Relaxed surfaces of Fe2WO6 (Pbcn)

Miller indices refer to the conventional cell with roughly a = 4.6 Å, b = 16.8 Å, c = 5.0 Å. A slab's termination, or an adsorbate's site, needn't be the most stable one. Unless it was free, the lattice is the bulk crystal's, which may come from another functional.

A (010) slab with H2O added as an adsorbate (Fe16H2O49W8), relaxed in r2SCAN+U with the first 24 atoms held:
75
Lattice="4.576 4.9772 0 -4.576 4.9772 0 0 0 30.0994" pbc="T T F"
O 1.101 2.774 6.116
O -1.114 4.697 6.117
O 3.465 4.694 6.116
O 1.104 7.748 6.117
Fe -2.295 6.227 6.596
Fe 2.285 6.22 6.596
W -0.008 3.736 7.239
W -0.003 8.71 7.238
O -1.079 2.196 7.585
O -3.506 5.271 7.585
O 1.069 5.271 7.585
O -1.077 7.173 7.585
O 1.011 2.893 8.793
O -1.02 4.572 8.794
O 3.556 4.574 8.793
O 1.011 7.872 8.794
Fe -0.004 1.245 9.237
Fe -0.004 6.223 9.239
Fe -2.293 3.733 9.995
Fe 2.283 3.734 9.99
O -1.274 2.082 10.415
O -3.311 5.385 10.415
O 1.265 5.384 10.414
O -1.274 7.06 10.414
O 1.244 2.828 11.685
O -1.255 4.64 11.685
O 3.322 4.638 11.686
O 1.247 7.805 11.683
W -2.292 6.225 11.897
W 2.284 6.219 11.901
Fe -0.006 3.737 12.863
Fe 0.001 8.707 12.864
O -1.094 2.02 13.114
O -3.491 5.447 13.114
O 1.082 5.451 13.113
O -1.094 6.997 13.112
O 1.079 2.964 14.486
O -1.101 4.508 14.495
O 3.48 4.509 14.486
O 1.084 7.939 14.496
Fe 0.009 1.236 14.725
Fe -0.014 6.231 14.745
W -2.27 3.704 15.719
W 2.276 3.749 15.702
O -1.252 2.137 15.917
O -3.343 5.313 15.922
O 1.238 5.324 15.913
O -1.273 7.13 15.907
O 1.244 2.899 17.176
O -1.281 4.553 17.198
O 3.286 4.578 17.19
O 1.25 7.875 17.198
Fe -2.389 6.189 17.52
Fe 2.278 6.225 17.638
Fe 0.011 3.689 18.415
Fe 0.006 8.796 18.381
O -1.087 7.077 18.738
O -1.02 2.066 18.831
O -3.57 5.406 18.814
O 1.017 5.355 18.803
O -1.076 4.639 20.003
O 1.02 7.799 19.959
O 1.056 2.777 20.119
O 3.497 4.672 20.102
W -0.159 6.285 20.154
W -0.037 1.249 20.44
Fe -2.337 3.716 21.001
Fe 2.279 3.718 21.266
O -1.175 2.206 21.522
O -3.46 5.25 21.506
O 1.1 5.423 21.461
O -1.098 7.033 21.47
H 1.028 5.529 22.418
O 2.146 3.827 23.108
H 2.562 3.106 23.587

A (010) slab with H2O added as an adsorbate (Fe16H2O49W8), relaxed in r2SCAN+U with the first 24 atoms held:
75
Lattice="4.576 4.9772 0 -4.576 4.9772 0 0 0 30.0994" pbc="T T F"
O 1.101 2.774 6.116
O -1.114 4.697 6.117
O 3.465 4.694 6.116
O 1.104 7.748 6.117
Fe -2.295 6.227 6.596
Fe 2.285 6.22 6.596
W -0.008 3.736 7.239
W -0.003 8.71 7.238
O -1.079 2.196 7.585
O -3.506 5.271 7.585
O 1.069 5.271 7.585
O -1.077 7.173 7.585
O 1.011 2.893 8.793
O -1.02 4.572 8.794
O 3.556 4.574 8.793
O 1.011 7.872 8.794
Fe -0.004 1.245 9.237
Fe -0.004 6.223 9.239
Fe -2.293 3.733 9.995
Fe 2.283 3.734 9.99
O -1.274 2.082 10.415
O -3.311 5.385 10.415
O 1.265 5.384 10.414
O -1.274 7.06 10.414
O 1.241 2.825 11.681
O -1.25 4.643 11.682
O 3.325 4.643 11.681
O 1.241 7.801 11.679
W -2.293 6.223 11.899
W 2.284 6.221 11.899
Fe -0.004 3.734 12.861
Fe -0.004 8.71 12.857
O -1.092 2.018 13.113
O -3.493 5.45 13.113
O 1.083 5.451 13.115
O -1.093 6.995 13.114
O 1.084 2.965 14.487
O -1.095 4.504 14.491
O 3.484 4.509 14.486
O 1.08 7.937 14.483
Fe 0.001 1.25 14.738
Fe -0.009 6.22 14.741
W -2.295 3.723 15.702
W 2.289 3.741 15.703
O -1.256 2.149 15.914
O -3.338 5.31 15.915
O 1.236 5.314 15.923
O -1.255 7.131 15.919
O 1.252 2.892 17.177
O -1.286 4.565 17.194
O 3.291 4.561 17.196
O 1.249 7.863 17.177
Fe -2.313 6.217 17.581
Fe 2.263 6.214 17.618
Fe -0.019 3.709 18.354
Fe 0.013 8.713 18.385
O -1.042 2.094 18.781
O -3.565 5.391 18.783
O 0.968 5.374 18.822
O -1.049 7.048 18.822
O 1.05 2.812 19.995
O 3.491 4.693 19.981
O 1.054 7.77 19.996
O -1.138 4.698 20.157
W -0.006 1.254 20.345
W -0.068 6.21 20.338
Fe 2.257 3.779 20.98
Fe -2.386 3.678 21.145
O -1.099 2.162 21.484
O -3.501 5.322 21.486
O 1.12 5.323 21.498
O -1.09 7.266 21.517
H 0.371 7.842 22.758
H 1.609 6.946 22.867
O 1.333 7.877 22.922
